CaNi4Si6 (I-42m)

The starting structure is a guess, made by putting other elements into a known structure and scaling its cell.

Method
r2SCAN: meta-GGA DFT (our DFT code), gave the structure
HSE06: hybrid DFT (our DFT code), at the r2SCAN geometry
PBEsol: plane-wave DFT (our DFT code), relaxed for itself
MACE-MPA-0: machine-learned potential, relaxed for itself

Computing times, on virtual CPUs of a shared Intel Xeon server
Method | k-points | One run
r2SCAN (our DFT code) | 7×7×7 | 2.1 min on 1 CPU
r2SCAN (VASP) | 7×7×7 | not given
PBEsol (our DFT code) | 7×7×7 | 94 s on 1 CPU
MS-PBEl (VASP) | 7×7×7 | not given
r2SCAN+rVV10 (our DFT code) | 7×7×7 | 77 s on 1 CPU
HSE06 (our DFT code) | 7×7×7 | 4.6 min on 8 CPUs
MACE-MPA-0 | n/a | under 1 s on 1 CPU
PBEsol+DMFT (w2dynamics) | 8×8×8 | not given
One run is the wall time to compute the 11-atom cell from scratch, at fixed geometry with those k-points, plus any analysis of its bands, orbitals and charges, which differs between methods. DMFT's k-points and times are for primitive cells, which can have fewer atoms, and one run covers its bands and all the iterations of its loop.

The properties listed below are for a state with no moment on Ni. HSE06 tends to make a metal's bands too wide and its moments too large, so a GGA is often nearer to measurement. The density of states is a broadened average over interpolated bands, and can be 20% or more from the value at the Fermi level itself.

Structure
data_CaNi4Si6
_symmetry_space_group_name_H-M 'I-42m'
_symmetry_Int_Tables_number 121
_cell_length_a 6.056
_cell_length_b 6.056
_cell_length_c 8.415
_cell_angle_alpha 90
_cell_angle_beta 90
_cell_angle_gamma 90
loop_
_atom_site_label
_atom_site_fract_x
_atom_site_fract_y
_atom_site_fract_z
Si1 0 0.5 0
Si2 0.3001 0.3001 0.1792
Ca1 0 0 0
Ni1 0.1619 0.1619 0.3985

Properties
Property | Method and value
Formation energy (eV/atom) | r2SCAN gives −0.360, PBEsol gives −0.458, MACE-MPA-0 gives −0.402
Volume per atom (Å³) | r2SCAN gives 14.03, PBEsol gives 13.87, MACE-MPA-0 gives 14.26
Bulk modulus (GPa) | PBEsol gives 139
Density of states within 0.4 eV of E_F (states/eV per atom) | r2SCAN gives 0.33, HSE06 gives 0.26, PBEsol gives 0.36
Shear modulus (GPa) | PBEsol gives 68
Debye temperature from elasticity (K) | PBEsol gives 517
Highest phonon at Γ (cm⁻¹) | PBEsol gives 457, MACE-MPA-0 gives 421

It has no band gap in r2SCAN, and the states at the Fermi level are mainly Si p and Ni d. It has none in HSE06 either. Dynamical mean-field theory (PBEsol+DMFT in w2dynamics; U = 8.5 eV and J = 0.93 eV on Ni d) describes the paramagnet at 600 K. Such results depend on U and J. The paramagnet is a Fermi liquid. It has a mass enhancement of 1.1 and no large unscreened d moment.

Stability
At 0 K, PBEsol finds no imaginary vibration at the zone centre, though MACE-MPA-0 finds almost no stiffness against one strain.